Computed properties of LaAuGa2Al4 (P4/mmm)

The starting structure is a guess, made by putting other elements into another crystal's structure, and relaxing or resizing it with learned potentials.

How was it computed?
The geometry is from r2SCAN (our DFT code, 500 eV cutoff) under symmetry constraints. Values from PBEsol (our DFT code), the machine-learned potential MACE-MPA-0 and the hybrid HSE06 (our DFT code) follow a separate relaxation.

Computing times, on virtual CPUs of a shared AMD EPYC server
Method | k-points | One run
r2SCAN (our DFT code) | 8×8×5 | 45 s on 1 CPU
r2SCAN (VASP) | 8×8×5 | not given
PBEsol (our DFT code) | 8×8×5 | 28 s on 1 CPU
r2SCAN+SOC (our DFT code) | 8×8×5 | 47 s on 2 CPUs
r2SCAN-L (VASP) | 8×8×5 | not given
HSE06 (our DFT code) | 8×8×5 | 48 s on 6 CPUs
HSEsol (our DFT code) | 8×8×5 | 46 s on 6 CPUs
MACE-MPA-0 | n/a | under 1 s on 1 CPU
One run is the wall time to compute the 8-atom cell from scratch, at fixed geometry with those k-points, plus any analysis of its bands, orbitals and charges, which differs between methods.

HSE06 tends to make a metal's bands too wide and its moments too large, so a GGA is often nearer to measurement. The density of states is a broadened average over interpolated bands, and can be 20% or more from the value at the Fermi level itself.

Where are the atoms?
The crystal is tetragonal (P4/mmm). Its primitive cell in POSCAR format:
LaAuGa2Al4
1.0
4.3638 0 0
0 4.3638 0
0 0 8.1434
Al Ga La Au
4 2 1 1
Direct
0 0.5 0.3252
0 0.5 0.6748
0.5 0 0.3252
0.5 0 0.6748
0.5 0.5 0.1501
0.5 0.5 0.8499
0 0 0
0 0 0.5

What is known of its stability?
At 0 K, PBEsol finds no imaginary vibration at the zone centre.

What does the calculation predict?
Method | Formation energy (eV/atom) | Bulk modulus (GPa) | Density of states within 0.4 eV of E_F (states/eV per atom) | Shear modulus (GPa)
r2SCAN | −0.547 | n/a | 0.23 | n/a
PBEsol | −0.504 | 90 | 0.26 | 42
MACE-MPA-0 | −0.506 | 89 | n/a | 46
HSE06 | −0.538 | 88 | 0.20 | 40